Relaxed structures: In0.25Ga0.75As0.6875Sb0.3125/Al0.625Ga0.375As0.4375Sb0.5625 on InP(001)

Each layer is strained to the substrate's lattice, and an alloy is one quasirandom cell.

A superlattice of the two layers (Al17As28Ga26In5Sb20), relaxed in r2SCAN:
96
Lattice="8.3226 0 0 0 8.3226 0 0 0 35.6612" pbc="T T T"
Ga 4.222 4.236 0.722
Ga 8.228 4.169 0.825
Ga 4.152 8.254 0.795
In 0 8.313 0.897
As 6.189 4.179 2.242
Sb 2.102 4.171 2.256
As 2.206 8.308 2.303
As 6.108 8.301 2.316
Ga 2.147 1.988 3.714
Ga 6.161 2.085 3.663
Ga 6.185 6.234 3.704
Ga 2.122 6.331 3.73
As 8.319 2.038 4.948
As 0.01 6.276 4.998
As 4.15 2.058 5.176
As 4.13 6.255 5.16
In 0.124 4.137 6.509
Ga 4.073 4.166 6.505
In 0.019 0.014 6.617
Ga 4.15 8.306 6.597
Sb 6.149 4.221 8.039
As 6.133 8.263 8.032
As 2.202 0.02 8.142
As 2.22 4.132 8.116
Ga 2.152 6.226 9.485
Ga 6.182 6.351 9.522
In 6.107 1.977 9.638
Ga 2.241 2.086 9.591
Sb 8.319 6.21 10.997
Sb 0.098 2.124 11.103
Sb 4.17 6.276 11.173
As 4.082 2.037 11.27
Ga 4.24 4.083 12.639
Ga 8.215 4.19 12.656
Ga 4.129 0.065 12.773
In 0.03 8.298 12.807
As 6.227 4.144 14.14
Sb 2.073 4.171 14.116
As 6.144 0.02 14.236
As 2.181 0.01 14.28
Ga 2.078 2.039 15.646
Ga 6.238 2.093 15.615
Ga 6.201 6.232 15.574
Ga 2.122 6.299 15.632
As 0.01 6.251 16.949
As 0.01 2.077 17.024
As 4.144 2.098 17.009
As 4.155 6.232 17.019
Ga 4.104 0.007 18.36
Al 0.089 4.196 18.364
Al 4.081 4.161 18.388
Al 0.084 8.294 18.36
As 2.085 4.188 19.836
As 2.096 8.301 19.811
Sb 6.244 4.189 19.902
Sb 6.237 8.296 19.866
Al 2.087 2.075 21.175
Al 2.154 6.253 21.271
Al 6.251 2.058 21.425
Al 6.127 6.268 21.516
Sb 0.081 2.045 22.902
Sb 4.095 2.064 22.893
Sb 0.048 6.27 22.903
As 4.075 6.269 22.863
Ga 4.122 4.275 24.324
Al 0.008 4.156 24.448
Ga 4.052 8.219 24.412
Ga 0.115 8.318 24.537
Sb 2.116 4.188 25.973
Sb 6.183 4.201 25.97
As 2.122 8.277 25.963
Sb 6.209 8.288 25.96
Ga 2.179 1.975 27.376
Ga 6.113 2.073 27.509
Al 2.095 6.34 27.493
Al 6.237 6.255 27.638
Sb 0.042 2.066 28.928
As 4.087 2.054 28.927
As 0.066 6.263 28.931
As 4.105 6.272 28.933
Ga 4.067 0.001 30.346
Al 4.034 4.167 30.27
Al 0.137 4.283 30.404
Al 0.126 8.207 30.435
Sb 6.194 4.209 31.792
Sb 6.218 8.276 31.844
As 2.141 4.204 31.855
As 2.122 8.286 31.897
Al 2.105 2.101 33.209
Al 6.237 2.091 33.331
Al 2.214 6.227 33.344
Al 6.076 6.234 33.477
Sb 0.028 2.15 34.842
Sb 0.004 6.171 34.829
Sb 4.149 2.068 34.894
As 4.124 6.257 34.952
